Relaxed structures: Pm-3m PdCu3(111) on Fm-3m Na2Te(111)

1 cell of PdCu3(111) on 1 of Na2Te(111), with [1-10] along [10-1]; the film is strained by −1.5% and −1.5% in the plane and +1.1% along its normal. The learned potential PET-MAD placed the film on the substrate, for up to three pairs of terminations. DFT then relaxed up to 6 Å on each side of the interface, with the rest of the substrate held and the rest of the film rigid, and the same atoms of each slab alone.

The interface (18 Cu, 10 Na, 6 Pd and 5 Te atoms), relaxed in r2SCAN+rVV10:
39
Lattice="5.1078 0 0 -2.5539 4.4234 0 0 0 44.8" pbc="T T F"
Na 2.556 1.477 6.868
Te 0.004 2.951 7.737
Na 0.007 0.006 8.838
Na -0.004 2.945 10.9
Te 0 0 11.948
Na 2.554 1.474 12.991
Na 0 0 15.076
Te 2.554 1.474 16.119
Na 0 2.949 17.162
Na 2.554 1.474 19.247
Te 0 2.949 20.289
Na -2.551 4.422 21.263
Na 0.02 2.942 23.404
Te -2.531 4.415 24.347
Na 2.579 1.465 25.033
Pd -2.539 4.417 27.125
Cu -1.267 2.2 27.486
Cu 1.301 2.2 27.478
Cu 0.017 4.423 27.486
Cu 1.261 0.714 29.486
Cu 3.871 0.716 29.495
Cu 2.568 2.977 29.486
Pd 0.016 2.941 29.566
Pd 2.546 1.48 31.61
Cu -1.287 3.693 31.645
Cu -0.006 1.471 31.651
Cu 1.279 3.696 31.651
Cu 2.541 0.008 33.766
Pd 5.096 0.009 33.776
Cu 1.262 2.222 33.764
Cu 3.818 2.22 33.766
Cu 1.269 0.752 35.883
Cu 3.81 0.753 35.882
Pd -0.013 2.961 35.877
Cu 2.54 2.951 35.883
Cu -0.013 1.463 37.972
Pd 2.541 1.485 38.022
Cu -1.31 3.708 37.971
Cu 1.283 3.709 37.972

The strained slab of Pm-3m PdCu3(111) alone (18 Cu and 6 Pd atoms), relaxed in r2SCAN+rVV10:
24
Lattice="5.1078 0 0 -2.5539 4.4234 0 0 0 24" pbc="T T F"
Cu 2.585 0.005 6.717
Cu 1.328 2.181 6.715
Cu 3.84 2.181 6.717
Pd -2.523 4.405 6.654
Cu 1.296 0.718 8.803
Cu 3.862 0.719 8.805
Pd 0.027 2.933 8.816
Cu 2.58 2.942 8.803
Cu 0.016 1.465 10.932
Pd 2.569 1.467 10.923
Cu -1.261 3.678 10.932
Cu 1.295 3.679 10.932
Cu -1.264 2.206 13.055
Cu 1.288 2.208 13.053
Pd -2.54 4.418 13.065
Cu 0.013 4.418 13.054
Cu 1.295 0.738 15.172
Cu 3.836 0.738 15.171
Pd 0.013 2.946 15.166
Cu 2.566 2.936 15.171
Cu 0.013 1.448 17.261
Pd 2.567 1.471 17.311
Cu -1.285 3.694 17.259
Cu 1.309 3.694 17.26
